Relaxed structures: Fm-3m BaF2(110) on P21/c Ba2TiO4(10-1)

3 cells of BaF2(110) on 1 of Ba2TiO4(10-1), with [1-1-2] along [010]; the film is strained by +1.5% and −1.5% in the plane and +0.1% along its normal. The learned potential PET-MAD placed the film on the substrate, for up to three pairs of terminations. DFT then relaxed up to 6 Å on each side of the interface, with the rest of the substrate held and the rest of the film rigid, and the same atoms of each slab alone.

The interface (51 Ba, 54 F, 48 O and 12 Ti atoms), relaxed in r2SCAN+rVV10:
165
Lattice="7.6536 0 0 0 10.497 0 0 0 50.4" pbc="T T F"
O 0.936 0.413 6.852
O 4.827 2.398 6.969
Ba 2.191 2.599 7.331
O 3.703 9.778 7.573
Ba 6.048 0.283 7.797
O 7.555 3.457 8.01
O 5.271 5.269 7.978
Ti 5.717 3.523 8.054
Ti 1.97 10.087 8.066
Ba 3.798 7.308 8.264
Ba 0.019 6.218 8.501
O 1.312 8.497 8.639
O 1.928 0.828 9.433
O 5.297 2.916 9.722
O 2.398 5.77 9.694
O 5.892 7.609 9.759
O 6.219 10.436 10.606
Ba 0.02 2.288 10.894
O 7.563 5.057 10.919
Ba 4.984 5.149 11.066
Ti 5.535 8.811 11.073
Ba 3.81 1.307 11.276
Ti 1.672 5.25 11.262
Ba 1.205 8.904 11.263
O 3.757 8.923 11.278
O 2.439 3.667 11.709
O 2.032 6.476 12.56
O 1.341 0.73 12.693
O 6.312 8.313 12.658
O 5.622 2.567 12.791
O 5.209 5.358 13.732
O 3.91 0.063 13.989
Ba 6.448 0.152 14.095
Ti 5.966 3.741 14.136
Ba 3.83 7.769 14.051
Ti 2.139 0.236 14.258
Ba 2.622 3.825 14.298
Ba 0.004 6.705 14.342
O 0.083 3.913 14.404
O 1.383 9.116 14.661
O 1.795 1.409 15.602
O 5.168 3.247 15.7
O 2.486 6.16 15.735
O 5.859 7.997 15.834
O 6.271 0.291 16.774
O 7.57 5.494 17.032
Ba 7.65 2.702 17.094
Ba 5.032 5.582 17.138
Ti 5.514 9.171 17.178
Ti 1.687 5.666 17.3
Ba 1.205 9.255 17.34
Ba 3.823 1.638 17.384
O 3.744 9.344 17.446
O 2.444 4.049 17.704
O 2.032 6.84 18.644
O 6.312 8.677 18.743
O 1.341 1.093 18.778
O 5.622 2.931 18.876
O 5.167 5.664 19.845
Ba 3.773 8.124 20.069
Ba 6.477 0.489 20.231
Ti 6.045 4.105 20.209
O 0.148 4.409 20.238
O 3.888 0.523 20.313
Ti 2.081 0.61 20.38
Ba 2.638 4.221 20.359
Ba 7.64 7.088 20.441
O 1.366 9.489 20.787
O 1.655 1.8 21.676
O 2.428 6.536 21.74
O 5.646 8.281 21.797
O 5.494 3.546 21.868
O 6.556 0.4 22.992
Ba 3.911 1.923 23.056
O 7.617 5.719 23.214
Ti 5.588 9.358 23.234
Ti 1.756 5.92 23.307
Ba 0.031 2.944 23.44
Ba 5.067 6.035 23.367
O 2.58 4.291 23.529
Ba 1.435 9.559 23.736
O 3.968 9.931 23.809
O 2.146 7.06 24.644
O 6.268 8.393 24.587
F 1.908 1.521 24.872
F 5.143 2.376 25.417
F 0.23 4.094 25.826
F 4.939 5.724 25.926
Ba 2.876 3.777 26.181
Ba 0.077 6.825 26.203
F 0.433 9.643 26.205
Ba 5.625 10.473 26.162
F 1.734 5.373 27.814
F 4.16 9.599 28.054
F 1.717 2.525 28.207
Ba 6.875 3.605 28.228
Ba 3.947 6.844 28.238
F 6.734 0.933 28.264
F 4.335 4.185 28.332
F 1.526 7.97 28.299
Ba 1.6 10.483 28.327
F 6.509 6.211 28.409
F 2.925 0.826 30.447
F 5.488 2.621 30.441
Ba 2.911 3.504 30.422
Ba 0.329 6.967 30.433
F 5.356 7.875 30.393
F 0.314 9.657 30.445
F 0.354 4.318 30.461
F 2.884 6.139 30.501
Ba 5.439 10.494 30.461
F 6.726 0.852 32.63
F 1.61 2.635 32.631
Ba 6.719 3.493 32.631
F 4.175 4.351 32.63
F 6.712 6.134 32.631
Ba 4.167 6.992 32.631
F 1.624 7.85 32.63
F 4.161 9.633 32.631
Ba 1.616 10.492 32.631
F 2.9 0.852 34.808
F 5.437 2.635 34.808
Ba 2.892 3.493 34.809
F 0.348 4.351 34.808
F 2.885 6.134 34.808
Ba 0.341 6.992 34.809
F 5.451 7.85 34.808
F 0.334 9.633 34.808
Ba 5.443 10.492 34.809
F 6.726 0.852 36.985
F 1.61 2.635 36.986
Ba 6.719 3.493 36.986
F 4.175 4.351 36.985
F 6.712 6.134 36.986
Ba 4.167 6.992 36.986
F 1.624 7.85 36.985
F 4.161 9.633 36.986
Ba 1.616 10.492 36.986
F 2.898 0.846 39.184
F 5.444 2.643 39.185
Ba 2.892 3.495 39.151
F 0.347 4.345 39.184
F 2.893 6.141 39.185
Ba 0.341 6.994 39.151
F 5.449 7.844 39.184
F 0.342 9.641 39.185
Ba 5.443 10.493 39.151
F 6.718 0.846 41.344
F 1.623 2.642 41.347
F 4.166 4.345 41.344
F 6.725 6.141 41.347
F 1.615 7.844 41.344
F 4.174 9.64 41.347
Ba 6.719 3.495 41.428
Ba 4.168 6.994 41.428
Ba 1.616 10.494 41.428
Ba 2.895 3.497 43.402
Ba 0.343 6.996 43.402
Ba 5.446 10.495 43.402
F 3.004 0.91 43.486
F 5.341 2.583 43.489
F 0.453 4.409 43.486
F 2.789 6.082 43.489
F 5.555 7.908 43.486
F 0.238 9.581 43.489

The strained slab of Fm-3m BaF2(110) alone (27 Ba and 54 F atoms), relaxed in r2SCAN+rVV10:
81
Lattice="7.6536 0 0 0 10.497 0 0 0 30.72" pbc="T T F"
F 2.996 0.903 6.697
F 5.347 2.588 6.699
F 0.444 4.402 6.697
F 2.796 6.087 6.699
F 5.546 7.902 6.695
F 0.244 9.586 6.699
Ba 2.895 3.495 6.769
Ba 0.343 6.994 6.768
Ba 5.447 10.494 6.768
F 6.718 0.847 8.83
F 1.624 2.646 8.83
Ba 6.721 3.496 8.756
F 4.167 4.346 8.831
F 6.726 6.146 8.829
Ba 4.169 6.996 8.755
F 1.615 7.845 8.829
F 4.175 9.643 8.83
Ba 1.619 10.494 8.756
F 2.899 0.85 10.995
F 5.443 2.647 10.994
Ba 2.894 3.497 11.025
F 0.348 4.349 10.995
F 2.891 6.146 10.994
Ba 0.343 6.996 11.025
F 5.45 7.848 10.995
F 0.341 9.645 10.994
Ba 5.445 10.494 11.025
Ba 1.617 0 13.188
F 6.727 0.857 13.188
F 1.611 2.64 13.188
Ba 6.719 3.499 13.188
F 4.176 4.356 13.188
F 6.713 6.139 13.188
Ba 4.168 6.998 13.188
F 1.625 7.855 13.188
F 4.162 9.638 13.188
Ba 5.444 0 15.366
F 2.9 0.857 15.365
F 5.437 2.64 15.366
Ba 2.893 3.499 15.366
F 0.349 4.356 15.365
F 2.886 6.139 15.366
Ba 0.341 6.998 15.366
F 5.451 7.855 15.365
F 0.335 9.638 15.366
Ba 1.617 0 17.544
F 6.727 0.857 17.543
F 1.611 2.64 17.544
Ba 6.719 3.499 17.544
F 4.176 4.356 17.543
F 6.713 6.139 17.544
Ba 4.168 6.998 17.544
F 1.625 7.855 17.543
F 4.162 9.638 17.544
Ba 5.444 0.001 19.709
F 2.899 0.852 19.741
F 5.445 2.648 19.742
Ba 2.892 3.5 19.709
F 0.347 4.351 19.741
F 2.894 6.147 19.742
Ba 0.341 6.999 19.709
F 5.45 7.849 19.741
F 0.343 9.646 19.742
F 6.718 0.851 21.902
F 1.623 2.647 21.904
F 4.167 4.35 21.902
F 6.726 6.146 21.904
F 1.616 7.849 21.902
F 4.175 9.645 21.904
Ba 1.617 0.002 21.985
Ba 6.72 3.501 21.985
Ba 4.168 7 21.985
Ba 5.446 0.003 23.959
F 3.005 0.915 24.044
F 5.341 2.588 24.046
Ba 2.895 3.502 23.959
F 0.454 4.414 24.044
F 2.79 6.087 24.046
Ba 0.344 7.001 23.959
F 5.556 7.913 24.044
F 0.239 9.586 24.046
